Relaxed structures from a DFT study of B on O's site in HfZrO4 (P-1)

They can include metastable forms and reference structures, such as a clean host or a free molecule. Learned potentials proposed many of the starting structures, and made any amorphous part.

A periodic cell (BHf24O95Zr24, charge +2, atomic moments summing to 0.6 μB), relaxed in r2SCAN:
144
Lattice="4.2063 -10.4216 -5.2528 -4.2767 -10.3946 5.2606 -6.9153 -0.0147 -10.4522" pbc="T T T"
Zr -3.622 -10.638 -14.259
O -2.353 -9.061 -12.984
O -4.165 -11.313 -12.316
O -4.31 -6.118 -12.266
Zr -0.875 -10.213 -11.876
Hf -3.109 -7.609 -11.562
Hf -3.238 -12.885 -11.44
O -4.806 -8.721 -11.265
O -4.92 -13.899 -11.231
O -6.721 -16.954 -10.551
O -6.686 -11.714 -10.57
O -1.618 -11.726 -10.621
O -6.692 -6.519 -10.573
O -6.751 -1.36 -10.639
O -2.033 -9.14 -10.33
O -3.885 -6.943 -9.665
O -3.934 -12.183 -9.604
Hf -5.69 -18.466 -9.414
Hf -5.597 -8.019 -9.372
Hf -0.476 -8.014 -9.37
Hf -5.662 -2.926 -9.436
Hf -5.672 -13.255 -9.337
Zr -7.873 -15.871 -8.927
Zr -2.743 -15.875 -8.926
Zr -7.846 -10.629 -8.936
Zr -2.724 -10.636 -8.925
Zr -7.862 -5.463 -8.919
Zr -2.69 -5.433 -8.948
O -4.487 -14.795 -8.682
O 0.668 -9.555 -8.712
O -4.407 -4.283 -8.658
O -4.444 -9.542 -8.648
O -5.897 -1.115 -8.244
O -6.287 -16.976 -7.959
O -1.147 -11.784 -7.983
O -1.117 -6.571 -7.969
O -6.244 -6.531 -7.958
O -6.263 -11.768 -7.932
O -1.639 -14.283 -7.74
O -6.777 -14.242 -7.713
O -1.624 -9.061 -7.729
O -6.744 -9.038 -7.708
O -6.718 -3.71 -7.734
O 1.678 -11.297 -7.068
O -3.431 -16.47 -6.993
O -8.58 -11.312 -7.034
O -3.44 -11.281 -7.006
O -3.427 -6.072 -7.028
O -8.521 -6.046 -6.949
Zr -0.049 -10.201 -6.77
Zr -5.181 -15.41 -6.744
Zr -5.157 -10.179 -6.74
Zr -5.143 -4.975 -6.74
Hf -7.377 -12.793 -6.35
Hf -2.258 -17.99 -6.301
Hf -2.267 -12.813 -6.324
Hf -7.377 -7.604 -6.291
Hf -2.247 -7.593 -6.323
O -3.998 -19.05 -6.082
O 1.141 -8.681 -6.067
O -9.081 -13.882 -5.968
O -4.008 -13.868 -6.044
O -3.975 -8.656 -6.035
O -9.123 -8.632 -6.046
O -3.952 -3.465 -6.027
O -0.699 -11.697 -5.354
O -5.836 -16.886 -5.327
O -0.697 -16.896 -5.334
O -5.888 -11.705 -5.291
O -5.827 -6.479 -5.323
O -0.677 -6.487 -5.349
O -6.339 -14.313 -5.098
O -1.186 -14.339 -5.121
O -6.278 -9.135 -5.089
O -1.167 -9.133 -5.113
O -6.282 -3.949 -5.095
O -1.132 -3.923 -5.121
O 2.107 -12.156 -4.456
O 2.122 -6.95 -4.459
O -3.022 -17.367 -4.413
O -3.018 -12.155 -4.42
O -8.366 -11.799 -4.426
O -2.993 -6.937 -4.425
O -2.99 -1.747 -4.422
O -8.096 -7.107 -4.295
Hf 0.407 -8.025 -4.161
Hf -4.718 -13.25 -4.137
Hf 0.393 -13.234 -4.149
Hf -4.69 -7.994 -4.139
Hf -4.698 -2.833 -4.125
B -9.218 -10.761 -3.85
Zr -1.835 -15.834 -3.71
Zr -1.815 -10.639 -3.715
Zr -1.793 -5.423 -3.708
Zr -6.76 -10.587 -3.624
O -3.575 -14.755 -3.434
O 1.565 -14.743 -3.419
O -3.558 -9.537 -3.42
O 1.611 -9.531 -3.445
O -3.527 -4.331 -3.421
O -0.248 -16.973 -2.721
O -5.32 -11.781 -2.7
O -0.21 -11.767 -2.734
O -5.348 -6.571 -2.703
O -0.208 -6.565 -2.737
O -0.765 -19.468 -2.517
O -5.872 -14.251 -2.477
O -0.744 -14.264 -2.502
O -5.852 -9.05 -2.478
O -0.685 -9.066 -2.495
O -0.699 -3.857 -2.51
O -2.56 -16.481 -1.793
O -2.516 -11.28 -1.786
O -2.515 -6.09 -1.789
O -7.607 -11.235 -1.75
Zr -4.282 -15.386 -1.497
Zr 0.814 -15.419 -1.519
Zr -4.222 -10.184 -1.475
Zr 0.904 -10.198 -1.529
Zr -4.253 -4.988 -1.503
Zr 0.879 -5.01 -1.546
Hf -1.415 -18.018 -1.104
Hf -1.36 -12.803 -1.086
Hf -1.335 -7.601 -1.09
Hf -1.382 -2.393 -1.137
Hf -6.492 -12.804 -1.039
O -3.09 -13.865 -0.797
O -3.051 -8.67 -0.778
O -3.073 -3.478 -0.789
O -4.927 -11.679 -0.091
O -0.383 -19.518 0.075
O -0.301 -14.364 0.117
O -5.384 -9.119 0.126
O -0.231 -9.137 0.106
O -0.259 -3.975 0.1
O -2.104 -12.142 0.807
O -2.095 -6.952 0.832
Hf -3.83 -13.21 1.106
Hf -3.829 -8.022 1.119
Zr -6.066 -10.614 1.532
O -2.662 -14.719 1.834
O -2.657 -9.533 1.812
O -4.492 -11.752 2.496
Zr -3.38 -10.192 3.738

A periodic cell (BHf24O95Zr24, charge +5), relaxed in r2SCAN:
144
Lattice="4.2063 -10.4216 -5.2528 -4.2767 -10.3946 5.2606 -6.9153 -0.0147 -10.4522" pbc="T T T"
Zr -3.625 -10.646 -14.186
O -2.332 -9.083 -13.012
O -4.288 -11.269 -12.262
O -4.272 -6.035 -12.218
Zr -0.956 -10.291 -11.968
Hf -3.195 -12.82 -11.529
Hf -3.112 -7.601 -11.549
O -4.9 -13.883 -11.253
O -4.823 -8.665 -11.276
O -6.698 -11.68 -10.56
O -1.604 -11.697 -10.585
O -6.698 -6.483 -10.571
O -6.707 -16.94 -10.547
O -6.731 -1.314 -10.548
O -2.044 -9.15 -10.367
O -3.875 -6.924 -9.659
O -3.91 -17.403 -9.649
O -3.93 -12.153 -9.643
Hf -5.677 -18.349 -9.369
Hf -5.632 -13.235 -9.374
Hf -5.588 -7.982 -9.401
Hf -0.498 -8.03 -9.392
Hf -5.799 -2.889 -9.319
Zr -7.797 -10.522 -9.017
Zr -7.881 -15.838 -8.916
Zr -2.729 -15.839 -8.931
Zr -2.722 -10.639 -8.935
Zr -7.884 -5.453 -8.933
Zr -2.688 -5.423 -8.928
O -4.458 -14.757 -8.662
O 0.658 -9.529 -8.683
O -4.465 -9.538 -8.644
O -4.383 -4.165 -8.63
O -1.168 -11.77 -7.957
O -1.127 -6.586 -7.962
O -6.219 -6.502 -7.963
O -6.213 -1.384 -7.961
O -6.291 -16.97 -7.945
O -6.413 -11.73 -7.897
O -6.762 -8.983 -7.794
O -1.641 -14.271 -7.726
O -6.73 -14.247 -7.723
O -1.664 -9.063 -7.729
O -6.781 -3.863 -7.72
O 1.679 -11.294 -7.065
O -3.448 -16.509 -7.024
O -3.508 -11.313 -7.017
O -8.574 -6.091 -7.004
O -3.443 -6.096 -7.038
Zr -5.186 -10.193 -6.799
Zr -0.057 -10.187 -6.755
Zr -5.144 -15.413 -6.735
Zr -5.118 -4.938 -6.738
Hf -7.295 -7.463 -6.378
Hf -2.284 -18.002 -6.284
Hf -7.297 -12.903 -6.317
Hf -2.271 -12.806 -6.307
Hf -2.253 -7.597 -6.331
O -3.977 -19.176 -6.129
O -8.406 -11.002 -6.137
O -4.008 -13.872 -6.006
O -8.991 -8.729 -6.018
O -4.116 -8.657 -5.97
O 1.151 -8.679 -6.04
O -3.915 -3.497 -5.976
O -9.082 -13.691 -5.895
B -8.202 -9.78 -5.379
O -0.7 -6.481 -5.353
O -5.829 -16.887 -5.322
O -0.698 -16.911 -5.316
O -0.709 -11.687 -5.343
O -6.711 -9.317 -5.274
O -5.79 -6.503 -5.315
O -6.343 -14.32 -5.108
O -1.196 -14.34 -5.109
O -5.961 -11.755 -5.148
O -1.19 -9.123 -5.128
O -6.266 -3.925 -5.104
O -1.122 -3.906 -5.104
O -3.037 -1.669 -4.485
O -3.053 -17.369 -4.444
O 2.107 -12.158 -4.42
O -3.025 -12.139 -4.395
O -2.96 -6.929 -4.391
O 2.132 -6.931 -4.436
Hf 0.395 -8.004 -4.156
Hf -4.689 -13.256 -4.096
Hf 0.37 -13.221 -4.131
Hf -4.596 -7.919 -4.086
Hf -4.707 -2.823 -4.109
O -8.644 -9.827 -3.943
Zr -1.833 -15.847 -3.705
Zr -1.809 -10.622 -3.705
Zr -1.768 -5.371 -3.676
Zr -6.669 -10.585 -3.482
O -3.565 -14.767 -3.406
O 1.54 -14.746 -3.431
O -3.562 -9.533 -3.388
O 1.61 -9.504 -3.449
O -3.509 -4.291 -3.387
O -0.254 -16.975 -2.71
O -0.225 -11.749 -2.727
O -5.343 -6.552 -2.684
O -0.182 -6.508 -2.724
O -5.258 -11.796 -2.594
O -0.787 -19.451 -2.498
O -5.864 -14.261 -2.468
O -0.755 -14.247 -2.484
O -5.835 -9.045 -2.509
O -0.71 -9.017 -2.526
O -0.686 -3.816 -2.487
O -7.738 -11.425 -1.979
O -2.56 -16.482 -1.783
O -2.521 -6.071 -1.78
O -2.48 -11.255 -1.725
Zr 0.879 -10.173 -1.553
Zr -4.272 -15.385 -1.481
Zr 0.812 -15.386 -1.523
Zr -4.263 -4.975 -1.481
Zr 0.905 -4.965 -1.519
Zr -4.168 -10.192 -1.42
Hf -1.427 -17.989 -1.075
Hf -1.348 -12.802 -1.054
Hf -1.338 -7.562 -1.104
Hf -1.408 -2.388 -1.083
Hf -6.473 -12.833 -1.012
O -3.079 -3.462 -0.769
O -3.077 -13.848 -0.748
O -3.027 -8.67 -0.74
O -4.928 -11.673 -0.031
O -0.267 -19.532 0.083
O -0.285 -14.342 0.128
O -5.379 -9.117 0.132
O -0.239 -9.113 0.063
O -0.269 -3.944 0.119
O -2.088 -6.977 0.841
O -2.075 -12.116 0.94
Hf -3.813 -13.18 1.131
Hf -3.823 -8.009 1.128
Zr -6.107 -10.596 1.533
O -2.643 -14.683 1.878
O -2.647 -9.584 1.91
O -4.471 -11.719 2.561
Zr -3.559 -10.223 3.724

A periodic cell (BHf24O95Zr24, charge +4, atomic moments summing to 0.5 μB), relaxed in r2SCAN:
144
Lattice="4.2063 -10.4216 -5.2528 -4.2767 -10.3946 5.2606 -6.9153 -0.0147 -10.4522" pbc="T T T"
Zr -3.608 -10.647 -14.18
O -2.344 -9.069 -13.008
O -4.285 -11.268 -12.256
O -4.281 -6.039 -12.215
Zr -0.963 -10.28 -11.944
Hf -3.19 -12.823 -11.528
Hf -3.116 -7.594 -11.546
O -4.831 -8.661 -11.275
O -4.904 -13.872 -11.246
O -6.706 -11.672 -10.55
O -1.605 -11.698 -10.567
O -6.701 -6.477 -10.567
O -6.713 -16.921 -10.544
O -6.717 -1.29 -10.546
O -2.053 -9.15 -10.357
O -3.92 -17.386 -9.651
O -3.871 -6.939 -9.65
O -3.934 -12.153 -9.633
Hf -5.685 -18.34 -9.366
Hf -5.647 -13.224 -9.351
Hf -5.591 -7.984 -9.396
Hf -0.497 -8.025 -9.39
Hf -5.679 -2.844 -9.328
Zr -7.807 -10.521 -8.997
Zr -7.883 -15.821 -8.902
Zr -2.74 -15.837 -8.922
Zr -2.726 -10.64 -8.925
Zr -7.863 -5.417 -8.937
Zr -2.682 -5.433 -8.919
O -4.469 -14.746 -8.655
O -4.468 -9.542 -8.651
O 0.648 -9.545 -8.691
O -4.392 -4.246 -8.64
O -1.12 -6.592 -7.952
O -6.221 -6.495 -7.964
O -6.293 -16.961 -7.938
O -1.159 -11.773 -7.947
O -6.419 -11.724 -7.889
O -6.195 -1.362 -7.949
O -6.761 -8.969 -7.794
O -1.642 -14.27 -7.717
O -6.744 -14.235 -7.69
O -1.663 -9.065 -7.718
O -6.75 -3.84 -7.715
O -3.456 -16.499 -7.021
O -3.494 -11.304 -7.01
O 1.696 -11.278 -7.046
O -8.563 -6.058 -7.004
O -3.437 -6.1 -7.018
Zr -5.194 -10.202 -6.792
Zr -5.16 -15.394 -6.727
Zr -0.052 -10.188 -6.748
Zr -5.122 -4.943 -6.734
Hf -7.302 -7.448 -6.384
Hf -2.296 -18.013 -6.304
Hf -2.268 -12.801 -6.299
Hf -2.262 -7.606 -6.315
Hf -7.328 -12.861 -6.24
O -8.408 -10.938 -6.223
O -4.013 -19.128 -6.12
O -3.991 -13.877 -6.002
O -9.115 -13.713 -5.967
O -9.012 -8.686 -6.038
O -4.123 -8.659 -5.969
O 1.146 -8.666 -6.043
O -3.935 -3.475 -5.991
B -8.224 -9.744 -5.41
O -5.834 -16.883 -5.316
O -0.707 -16.908 -5.323
O -0.702 -11.683 -5.336
O -6.729 -9.307 -5.281
O -5.798 -6.503 -5.313
O -0.709 -6.483 -5.343
O -5.85 -11.709 -5.207
O -6.324 -14.316 -5.086
O -1.187 -14.338 -5.102
O -1.186 -9.125 -5.118
O -6.274 -3.926 -5.094
O -1.128 -3.911 -5.096
O -3.048 -17.372 -4.436
O -3.008 -12.15 -4.385
O 2.11 -12.15 -4.414
O -2.977 -6.949 -4.375
O 2.134 -6.929 -4.43
O -3.016 -1.713 -4.435
Hf -4.686 -13.258 -4.094
Hf 0.373 -13.213 -4.128
Hf 0.4 -8.005 -4.147
Hf -4.631 -7.945 -4.081
Hf -4.712 -2.825 -4.099
O -8.681 -9.796 -3.978
Zr -1.836 -15.847 -3.704
Zr -1.813 -10.621 -3.693
Zr -1.78 -5.384 -3.676
Zr -6.745 -10.682 -3.548
O -3.566 -14.77 -3.4
O 1.547 -14.729 -3.429
O -3.562 -9.533 -3.39
O 1.613 -9.505 -3.445
O -3.529 -4.317 -3.398
O -0.253 -16.966 -2.711
O -0.228 -11.746 -2.716
O -5.353 -6.56 -2.683
O -0.196 -6.519 -2.721
O -5.288 -11.815 -2.614
O -0.798 -19.439 -2.506
O -5.866 -14.273 -2.452
O -0.754 -14.238 -2.477
O -5.875 -9.072 -2.531
O -0.709 -9.022 -2.515
O -0.699 -3.816 -2.485
O -7.711 -11.334 -1.853
O -2.56 -16.474 -1.778
O -2.522 -6.064 -1.772
O -2.503 -11.254 -1.727
Zr -4.28 -15.385 -1.473
Zr 0.815 -15.37 -1.519
Zr 0.88 -10.172 -1.545
Zr -4.264 -4.975 -1.478
Zr 0.894 -4.954 -1.512
Zr -4.213 -10.182 -1.443
Hf -1.428 -17.979 -1.071
Hf -1.345 -7.562 -1.094
Hf -1.389 -2.386 -1.066
Hf -6.485 -12.827 -1.01
Hf -1.359 -12.789 -1.047
O -3.045 -8.665 -0.752
O -3.074 -3.456 -0.771
O -3.085 -13.843 -0.75
O -4.936 -11.669 -0.039
O -0.278 -19.516 0.082
O -0.29 -14.328 0.14
O -5.395 -9.115 0.124
O -0.247 -9.111 0.072
O -0.236 -3.915 0.127
O -2.091 -6.956 0.842
O -2.085 -12.113 0.94
Hf -3.823 -13.183 1.132
Hf -3.825 -7.997 1.117
Zr -6.11 -10.601 1.534
O -2.667 -14.7 1.858
O -2.661 -9.57 1.894
O -4.469 -11.717 2.561
Zr -3.569 -10.207 3.718

A periodic cell (BHf12O47Zr12, charge -1), relaxed in r2SCAN:
72
Lattice="-6.0065 5.1987 -5.2178 -6.0416 -5.2094 -5.2139 -3.3502 0.0228 10.493" pbc="T T T"
O -10.941 -1.022 -8.257
O -8.501 -0.752 -6.99
Zr -10.248 0.273 -6.636
Hf -7.371 -2.37 -6.367
Hf -7.357 2.835 -6.313
O -9.095 1.818 -6.035
O -10.994 -1.291 -5.355
O -6.468 -3.799 -5.162
O -6.246 1.269 -5.116
O -11.382 1.304 -5.018
O -8.152 -1.667 -4.433
O -8.083 3.503 -4.399
Hf -9.806 -2.816 -4.136
Hf -9.787 2.442 -4.096
Zr -6.926 -0.2 -3.716
Zr -12.07 -0.203 -3.644
O -8.643 0.917 -3.391
O -10.445 -1.356 -2.733
O -5.373 -1.295 -2.704
O -5.761 1.589 -2.491
O -5.873 -3.755 -2.412
O -10.965 1.372 -2.434
O -7.642 -0.834 -1.759
O -2.509 -0.814 -1.759
O -7.463 4.318 -1.806
O -12.674 -0.856 -1.658
Zr -9.411 0.206 -1.484
Zr -4.246 0.242 -1.535
Zr -14.401 0.22 -1.287
Hf -6.481 -2.337 -1.02
O -3.106 1.82 -0.865
Hf -6.539 2.757 -0.935
O -8.152 -3.482 -0.735
O -8.223 1.718 -0.719
O -9.979 -1.295 -0.11
O -4.9 -1.245 -0.078
O -10.554 1.263 0.151
O -5.381 1.269 0.161
O -7.215 -1.744 0.904
O -7.244 3.45 0.922
O -12.035 -2.136 0.985
Hf -8.954 -2.847 1.172
Hf -8.995 2.37 1.181
B -13.556 0.084 1.388
Zr -11.256 -0.235 1.512
Zr -0.768 -0.128 1.463
Zr -6.033 -0.211 1.589
O -7.768 0.869 1.842
O -2.577 0.923 1.816
O -7.759 -4.337 1.901
O -4.419 -1.343 2.545
O -9.545 -1.379 2.566
O -9.571 3.842 2.562
O -10.104 -3.866 2.752
O -4.872 1.348 2.753
O -10.091 1.358 2.766
O -6.694 -0.776 3.551
Zr -3.258 0.204 3.715
Zr -8.511 0.225 3.754
Hf -5.592 -2.377 4.206
Hf -5.488 2.76 4.174
O -7.397 -3.264 4.391
O -7.296 1.812 4.403
O -9.181 3.881 5.126
O -3.987 -1.306 5.15
O -9.164 -1.241 5.174
O -4.393 1.195 5.324
O -6.276 -1.889 6.195
Hf -7.92 2.428 6.291
Hf -8.122 -2.836 6.359
Zr -5.122 -0.221 6.795
O -6.947 0.75 6.982

A periodic cell (BHf12O47Zr12, charge +3), relaxed in r2SCAN:
72
Lattice="-6.0065 5.1987 -5.2178 -6.0416 -5.2094 -5.2139 -3.3502 0.0228 10.493" pbc="T T T"
O -8.581 -0.881 -7.041
Zr -10.313 0.139 -6.637
Hf -7.406 -2.424 -6.294
Hf -7.373 2.783 -6.31
O -9.102 1.707 -6.062
O -10.968 -1.304 -5.285
O -6.27 -3.935 -5.119
O -11.411 1.256 -5.067
O -6.263 1.269 -5.101
O -8.116 -1.743 -4.421
O -8.11 3.436 -4.424
Hf -9.838 -2.825 -4.098
Hf -4.941 -2.735 -4.065
Hf -9.829 2.382 -4.149
Zr -6.949 -0.185 -3.696
Zr -12.067 -0.23 -3.633
O -8.668 0.862 -3.426
O -10.481 -1.356 -2.683
O -5.387 -1.333 -2.677
O -5.314 3.852 -2.698
O -5.723 -3.872 -2.505
O -10.934 1.374 -2.463
O -5.849 1.361 -2.472
O -7.671 -0.905 -1.785
O -2.516 -0.878 -1.789
O -7.648 4.291 -1.792
O -12.787 -0.904 -1.733
Zr -9.354 0.163 -1.531
Zr -4.25 0.212 -1.498
Zr -14.507 0.168 -1.433
Hf -6.472 -2.386 -1.025
Hf -6.506 2.79 -1.049
O -3.072 1.742 -0.803
O -8.142 -3.513 -0.714
O -8.307 1.733 -0.722
O -4.907 -1.279 -0.101
O -10.005 -1.249 -0.044
O -5.388 1.287 0.142
O -10.78 1.334 0.281
B -12.166 1.669 0.745
O -7.223 -1.713 0.831
O -7.254 3.493 0.844
O -12.365 -1.721 0.885
Hf -8.91 -2.837 1.149
Hf -8.918 2.414 1.178
Zr -0.925 -0.273 1.527
Zr -6.038 -0.18 1.526
Zr -11.068 -0.353 1.624
O -2.586 0.913 1.834
O -7.768 0.893 1.853
O -7.715 -4.24 1.98
O -4.424 -1.316 2.472
O -9.548 -1.414 2.612
O -9.541 3.867 2.569
O -10.105 -3.893 2.782
O -10.059 1.344 2.787
O -4.922 1.362 2.766
O -6.76 -0.882 3.485
Zr -3.329 0.257 3.735
Zr -8.475 0.261 3.778
Hf -5.486 -2.285 4
Hf -5.559 2.81 4.195
O -7.275 1.75 4.48
O -7.091 -3.585 4.745
O -4.076 -1.266 5.136
O -9.137 -1.277 5.189
O -9.134 3.916 5.178
O -4.452 1.303 5.394
O -6.256 -2.04 6.194
Hf -8.05 2.401 6.375
Zr -5.131 -0.179 6.826
O -6.909 0.806 7.018

A periodic cell (BHf12O47Zr12, charge +3), relaxed in r2SCAN:
72
Lattice="-6.0065 5.1987 -5.2178 -6.0416 -5.2094 -5.2139 -3.3502 0.0228 10.493" pbc="T T T"
O -11.031 -1.163 -8.184
O -8.48 -0.81 -7.009
Zr -10.23 0.267 -6.566
Hf -7.374 -2.401 -6.304
Hf -7.36 2.869 -6.32
O -9.071 1.794 -6.055
O -10.941 -1.271 -5.335
O -6.296 -3.911 -5.11
O -6.28 1.231 -5.143
O -11.381 1.316 -5.041
O -8.123 -1.728 -4.415
O -8.081 3.472 -4.405
Hf -9.84 -2.8 -4.126
Hf -9.822 2.443 -4.085
Zr -6.985 -0.218 -3.683
Zr -12.051 -0.19 -3.646
O -8.68 0.897 -3.4
O -10.461 -1.344 -2.697
O -5.365 -1.269 -2.711
O -5.652 -3.792 -2.501
O -5.835 1.496 -2.506
O -10.964 1.375 -2.427
O -12.773 -0.889 -1.751
O -7.665 -0.862 -1.768
O -2.501 -0.804 -1.769
O -7.462 4.356 -1.818
Zr -14.497 0.238 -1.471
Zr -9.39 0.226 -1.483
Zr -4.245 0.249 -1.507
Hf -6.451 -2.352 -1.059
Hf -6.527 2.77 -0.964
O -8.153 -3.477 -0.774
O -3.066 1.789 -0.817
O -8.209 1.754 -0.744
O -4.891 -1.253 -0.089
O -10.096 -1.283 -0.036
O -5.377 1.287 0.141
O -10.486 1.295 0.183
O -7.223 -1.707 0.823
O -12.549 -1.477 0.887
O -7.212 3.484 0.87
Hf -8.912 -2.825 1.11
Hf -8.926 2.44 1.157
Zr -0.949 -0.172 1.473
B -13.285 -0.569 1.631
Zr -6.023 -0.218 1.555
Zr -10.933 -0.141 1.618
O -2.617 0.898 1.803
O -7.757 -4.297 1.864
O -7.759 0.893 1.861
O -4.416 -1.327 2.538
O -9.573 3.882 2.544
O -9.521 -1.342 2.559
O -10.084 -3.817 2.76
O -10.063 1.389 2.772
O -4.902 1.376 2.752
O -6.73 -0.878 3.506
Zr -3.312 0.225 3.739
Zr -8.428 0.223 3.756
Hf -5.523 2.814 4.102
Hf -5.572 -2.392 4.211
O -7.239 1.752 4.491
O -7.276 -3.497 4.562
O -9.136 3.936 5.136
O -9.118 -1.285 5.186
O -4.004 -1.253 5.151
O -4.473 1.315 5.355
O -6.294 -1.825 6.188
Hf -8.118 -2.691 6.329
Hf -8.132 2.264 6.285
Zr -5.13 -0.18 6.782
O -6.876 0.91 7.04

A periodic cell (BHf12O47Zr12, charge +3), relaxed in r2SCAN:
72
Lattice="-6.0065 5.1987 -5.2178 -6.0416 -5.2094 -5.2139 -3.3502 0.0228 10.493" pbc="T T T"
O -8.566 -0.889 -7.051
Zr -10.271 0.156 -6.637
Hf -7.399 -2.431 -6.281
Hf -7.402 2.878 -6.246
O -9.121 1.752 -6.03
O -10.951 -1.298 -5.299
O -6.302 1.242 -5.205
O -6.306 -3.946 -5.09
O -11.418 1.266 -5.063
O -8.133 -1.75 -4.426
O -8.127 3.453 -4.369
Hf -9.851 -2.833 -4.12
Hf -4.813 -2.808 -4.133
Hf -9.845 2.384 -4.116
Zr -6.937 -0.228 -3.715
Zr -12.053 -0.225 -3.648
O -8.672 0.84 -3.437
O -10.471 -1.378 -2.699
O -5.348 -1.375 -2.712
O -5.316 3.826 -2.697
O -5.678 -3.892 -2.524
O -5.863 1.344 -2.523
O -10.939 1.346 -2.442
O -7.635 -0.903 -1.792
O -7.648 4.313 -1.759
O -12.756 -0.854 -1.719
O -2.489 -0.796 -1.745
Zr -9.326 0.152 -1.537
Zr -4.272 0.205 -1.52
Zr -14.487 0.218 -1.441
Hf -6.445 -2.409 -1.056
Hf -6.478 2.8 -1.082
O -8.159 -3.489 -0.763
O -8.28 1.748 -0.762
O -3.095 1.755 -0.828
O -10.026 -1.284 -0.09
O -4.915 -1.271 -0.094
O -5.419 1.271 0.125
O -10.743 1.336 0.284
O -7.22 -1.718 0.836
O -7.203 3.459 0.841
O -12.408 -1.787 0.853
Hf -8.898 -2.831 1.115
Hf -8.902 2.479 1.108
Zr -11.145 -0.447 1.546
Zr -6.056 -0.186 1.533
B -11.605 1.824 1.502
Zr -0.91 -0.246 1.552
O -2.623 0.892 1.828
O -7.755 -4.306 1.874
O -7.924 0.857 1.87
O -4.504 -1.346 2.502
O -10.52 1.621 2.545
O -9.564 -1.361 2.591
O -9.511 3.904 2.575
O -4.968 1.346 2.737
O -10.097 -3.842 2.766
O -6.739 -0.833 3.587
Zr -3.36 0.234 3.724
Zr -8.437 0.186 3.778
Hf -5.57 -2.409 4.087
Hf -5.578 2.794 4.142
O -7.322 1.77 4.428
O -7.321 -3.403 4.51
O -9.123 -1.301 5.204
O -4.1 -1.274 5.152
O -9.14 3.935 5.202
O -4.458 1.301 5.365
Hf -8.096 2.37 6.338
O -6.15 -2.089 6.393
Zr -5.086 -0.124 6.84
O -6.919 0.784 6.976
